Relaxed structures: R-3m Th3N4(0001) on C2/m HgCdO2(11-1)

7 cells of Th3N4(0001) on 4 of HgCdO2(11-1), with [10-10] along [1-10]; the film is strained by +4.5% and −3.0% in the plane and −0.6% along its normal. The learned potential PET-MAD placed the film on the substrate, for up to three pairs of terminations. DFT then relaxed up to 6 Å on each side of the interface, with the rest of the substrate held and the rest of the film rigid, and the same atoms of each slab alone.

The interface (32 Cd, 32 Hg, 56 N, 64 O and 42 Th atoms), relaxed in r2SCAN+rVV10:
226
Lattice="-6.944 0 0 -2.7824 -13.2698 0 0 0 51.84" pbc="T T F"
O -7.884 -8.02 6.526
O -4.412 -8.02 6.526
O -4.756 -1.385 6.526
O -1.284 -1.385 6.526
Hg -7.687 -12.729 6.898
Hg -4.215 -12.729 6.898
Hg -8.032 -6.094 6.898
Hg -4.56 -6.094 6.898
Cd -6.134 -9.318 7.024
Cd -2.662 -9.318 7.024
Cd -6.479 -2.683 7.024
Cd -3.007 -2.683 7.024
O -7.848 -10.799 7.332
O -4.376 -10.799 7.332
O -4.721 -4.164 7.332
O -1.249 -4.164 7.332
O -6.126 -9.127 9.298
O -2.654 -9.127 9.298
O -6.471 -2.492 9.298
O -2.999 -2.492 9.298
Cd -7.865 -10.557 9.693
Cd -4.393 -10.557 9.693
Cd -4.738 -3.922 9.693
Cd -1.266 -3.922 9.693
Hg -6.301 -7.227 9.768
Hg -2.829 -7.227 9.768
Hg -6.645 -0.592 9.768
Hg -3.173 -0.592 9.768
O -6.13 -11.963 10.235
O -2.658 -11.963 10.235
O -6.475 -5.328 10.235
O -3.003 -5.328 10.235
O -7.863 -10.204 11.969
O -4.391 -10.204 11.969
O -4.736 -3.569 11.969
O -1.264 -3.569 11.969
Cd -6.125 -11.619 12.533
Cd -2.654 -11.619 12.533
Hg -8.034 -8.302 12.533
Hg -4.562 -8.302 12.533
Cd -6.47 -4.984 12.533
Cd -2.998 -4.984 12.533
Hg -4.907 -1.667 12.533
Hg -1.435 -1.667 12.533
O -7.86 -13.034 13.096
O -4.388 -13.034 13.096
O -8.205 -6.399 13.096
O -4.732 -6.399 13.096
O -6.119 -11.198 14.802
O -2.647 -11.198 14.802
O -6.463 -4.563 14.802
O -2.992 -4.563 14.802
Cd -7.853 -12.613 15.365
Cd -4.381 -12.613 15.365
Hg -6.289 -9.295 15.365
Hg -2.817 -9.295 15.365
Cd -4.726 -5.978 15.365
Cd -1.254 -5.978 15.365
Hg -6.634 -2.66 15.365
Hg -3.162 -2.66 15.365
O -6.46 -7.393 15.929
O -2.988 -7.393 15.929
O -6.804 -0.758 15.929
O -3.333 -0.758 15.929
O -7.846 -12.191 17.634
O -4.374 -12.191 17.634
O -4.719 -5.557 17.634
O -1.247 -5.557 17.634
Hg -8.017 -10.289 18.198
Hg -4.545 -10.289 18.198
Cd -6.453 -6.971 18.198
Cd -2.981 -6.971 18.198
Hg -4.889 -3.654 18.198
Hg -1.417 -3.654 18.198
Cd -6.798 -0.337 18.198
Cd -3.326 -0.337 18.198
O -8.187 -8.386 18.761
O -4.715 -8.386 18.761
O -5.06 -1.751 18.761
O -1.588 -1.751 18.761
O -9.573 -13.185 20.467
O -6.101 -13.185 20.467
O -6.446 -6.55 20.467
O -2.974 -6.55 20.467
Hg -6.272 -11.283 21.03
Hg -2.8 -11.283 21.03
Cd -8.18 -7.965 21.03
Cd -4.708 -7.965 21.03
Hg -6.617 -4.648 21.03
Hg -3.145 -4.648 21.03
Cd -5.053 -1.33 21.03
Cd -1.581 -1.33 21.03
O -6.442 -9.38 21.594
O -2.97 -9.38 21.594
O -6.787 -2.745 21.594
O -3.315 -2.745 21.594
O -8.151 -7.562 23.289
O -4.731 -7.529 23.303
O -5.054 -0.961 23.302
O -1.565 -0.9 23.283
Hg -8.028 -12.341 23.816
Cd -6.425 -9.011 23.814
Cd -2.986 -8.941 23.824
Cd -3.293 -2.392 23.814
Hg -4.506 -12.297 23.895
Hg -1.369 -5.686 23.884
Hg -4.92 -5.645 23.892
Cd -6.811 -2.339 23.867
O -8.205 -10.434 24.314
O -5.081 -3.751 24.445
O -4.681 -10.414 24.498
O -1.555 -3.812 24.487
O -2.942 -8.395 26.029
O -3.223 -1.932 25.983
O -6.501 -8.713 26.073
O -6.868 -1.851 26.148
Cd -8.2 -9.994 26.512
Hg -3.431 -0.034 26.514
Hg -6.588 -6.798 26.625
Hg -3.17 -6.498 26.599
Hg -2.792 -13.208 26.736
Cd -4.67 -9.864 26.714
Cd -1.542 -3.366 26.74
Cd -5.089 -3.139 26.674
O -2.862 -11.244 27.267
O -6.65 -4.895 27.259
O -3.436 -4.642 27.338
O -6.537 -11.557 27.499
N -4.582 -9.255 28.894
N -8.069 -7.497 28.875
N -4.898 -1.783 28.854
N -4.302 -13.234 29.045
N -1.361 -3.492 29.06
Th -6.527 -13.03 29.61
Th -3.338 -11.16 29.64
Th -7.081 -5.44 29.583
Th -3.588 -3.613 29.603
Th -6.766 -9.246 29.684
Th -3.325 -7.458 29.747
Th -7.112 -1.691 29.728
N -4.775 -5.613 29.999
N -7.973 -11.218 30.083
N -5.362 -11.404 31.315
N -2.166 -5.693 31.317
N -2.626 -9.138 31.353
N -2.821 -1.865 31.412
N -6.053 -7.769 31.503
N -6.264 -3.641 31.5
N -6.372 -0.13 31.588
Th -8.065 -11.42 32.543
Th -4.95 -5.657 32.493
Th -4.678 -9.457 32.707
Th -8.236 -7.574 32.705
Th -1.473 -3.785 32.661
Th -5.071 -1.897 32.71
Th -1.659 -0.011 32.66
N -3.445 -11.383 33.829
N -7.015 -9.488 33.829
N -3.642 -7.592 33.829
N -7.212 -5.696 33.829
N -3.839 -3.801 33.829
N -0.465 -1.905 33.829
N -4.036 -0.009 33.829
Th -5.828 -11.445 35.673
Th -2.454 -9.549 35.673
Th -6.025 -7.654 35.673
Th -2.651 -5.758 35.673
Th -6.222 -3.862 35.673
Th -2.849 -1.967 35.673
Th -6.419 -0.071 35.673
N -8.078 -11.383 36.227
N -4.704 -9.488 36.227
N -8.275 -7.592 36.227
N -4.901 -5.696 36.227
N -1.528 -3.801 36.227
N -5.098 -1.905 36.227
N -1.725 -0.009 36.227
N -5.785 -11.413 38.115
N -2.412 -9.517 38.115
N -5.982 -7.621 38.115
N -2.609 -5.726 38.115
N -6.179 -3.83 38.115
N -2.806 -1.934 38.115
N -6.377 -0.039 38.115
Th -4.465 -13.245 38.669
Th -8.035 -11.349 38.669
Th -4.662 -9.453 38.669
Th -8.232 -7.558 38.669
Th -4.859 -5.662 38.669
Th -1.485 -3.766 38.669
Th -5.056 -1.871 38.669
N -3.473 -11.417 40.515
N -7.043 -9.521 40.515
N -3.67 -7.626 40.515
N -7.24 -5.73 40.515
N -3.867 -3.834 40.515
N -0.493 -1.939 40.515
N -4.064 -0.043 40.515
Th -5.9 -11.459 41.712
Th -2.526 -9.563 41.712
Th -6.097 -7.668 41.712
Th -2.723 -5.772 41.712
Th -6.294 -3.876 41.712
Th -2.921 -1.981 41.712
Th -6.491 -0.085 41.712
N -8.136 -11.428 42.873
N -4.762 -9.532 42.873
N -8.333 -7.636 42.873
N -4.959 -5.741 42.873
N -1.586 -3.845 42.873
N -5.156 -1.949 42.873
N -1.783 -0.054 42.873
Th -3.822 -11.775 44.759
Th -7.392 -9.88 44.759
Th -4.019 -7.984 44.759
Th -7.589 -6.088 44.759
Th -4.216 -4.193 44.759
Th -0.842 -2.297 44.759
Th -4.413 -0.401 44.759
N -6.065 -11.699 45.294
N -2.692 -9.803 45.294
N -6.262 -7.907 45.294
N -2.889 -6.011 45.294
N -6.46 -4.116 45.294
N -3.086 -2.22 45.294
N -6.657 -0.325 45.294

The strained slab of R-3m Th3N4(0001) alone (56 N and 42 Th atoms), relaxed in r2SCAN+rVV10:
98
Lattice="-6.944 0 0 -2.7824 -13.2698 0 0 0 30.24" pbc="T T F"
N -4.421 -13.185 7.088
N -7.991 -11.29 7.088
N -4.618 -9.393 7.089
N -8.188 -7.498 7.087
N -4.815 -5.602 7.089
N -1.441 -3.706 7.088
N -5.012 -1.811 7.088
Th -6.673 -13.118 7.594
Th -3.3 -11.222 7.594
Th -6.871 -9.326 7.594
Th -3.497 -7.43 7.594
Th -7.068 -5.535 7.594
Th -3.694 -3.639 7.594
Th -7.265 -1.743 7.594
N -5.814 -11.433 9.428
N -2.439 -9.538 9.427
N -6.012 -7.641 9.428
N -2.636 -5.746 9.427
N -6.207 -3.85 9.428
N -2.834 -1.955 9.428
N -6.405 -0.059 9.428
Th -8.107 -11.423 10.587
Th -4.735 -9.528 10.587
Th -8.304 -7.632 10.586
Th -4.932 -5.736 10.587
Th -1.558 -3.841 10.587
Th -5.128 -1.945 10.587
Th -1.754 -0.049 10.587
N -3.522 -11.446 11.773
N -7.092 -9.551 11.773
N -3.719 -7.655 11.773
N -7.289 -5.759 11.773
N -3.916 -3.864 11.773
N -0.542 -1.968 11.773
N -4.113 -0.072 11.773
Th -5.905 -11.508 13.617
Th -2.531 -9.612 13.617
Th -6.102 -7.717 13.617
Th -2.728 -5.821 13.617
Th -6.299 -3.925 13.617
Th -2.925 -2.03 13.617
Th -6.496 -0.134 13.617
N -8.155 -11.446 14.172
N -4.781 -9.551 14.172
N -8.352 -7.655 14.172
N -4.978 -5.759 14.172
N -1.605 -3.864 14.172
N -5.175 -1.968 14.172
N -1.802 -0.072 14.172
N -5.862 -11.476 16.059
N -2.489 -9.58 16.059
N -6.059 -7.684 16.059
N -2.686 -5.789 16.059
N -6.256 -3.893 16.059
N -2.883 -1.997 16.059
N -6.453 -0.102 16.059
Th -8.112 -11.412 16.613
Th -4.739 -9.516 16.613
Th -8.309 -7.621 16.613
Th -4.936 -5.725 16.613
Th -1.562 -3.829 16.613
Th -5.133 -1.934 16.613
Th -1.759 -0.038 16.613
N -3.55 -11.48 18.459
N -7.12 -9.585 18.459
N -3.747 -7.689 18.459
N -7.317 -5.793 18.459
N -3.944 -3.897 18.459
N -0.57 -2.002 18.459
N -4.141 -0.106 18.459
Th -5.977 -11.522 19.655
Th -2.603 -9.626 19.655
Th -6.174 -7.731 19.655
Th -2.8 -5.835 19.655
Th -6.371 -3.939 19.655
Th -2.998 -2.044 19.655
Th -6.568 -0.148 19.655
N -8.213 -11.491 20.817
N -4.839 -9.595 20.817
N -8.41 -7.699 20.817
N -5.036 -5.804 20.817
N -1.663 -3.908 20.817
N -5.233 -2.012 20.817
N -1.86 -0.117 20.817
Th -3.899 -11.838 22.703
Th -7.469 -9.943 22.703
Th -4.096 -8.047 22.703
Th -7.666 -6.151 22.703
Th -4.293 -4.256 22.703
Th -0.919 -2.36 22.703
Th -4.49 -0.464 22.703
N -6.142 -11.762 23.237
N -2.769 -9.866 23.237
N -6.34 -7.97 23.237
N -2.966 -6.074 23.237
N -6.537 -4.179 23.237
N -3.163 -2.283 23.237
N -6.733 -0.387 23.237
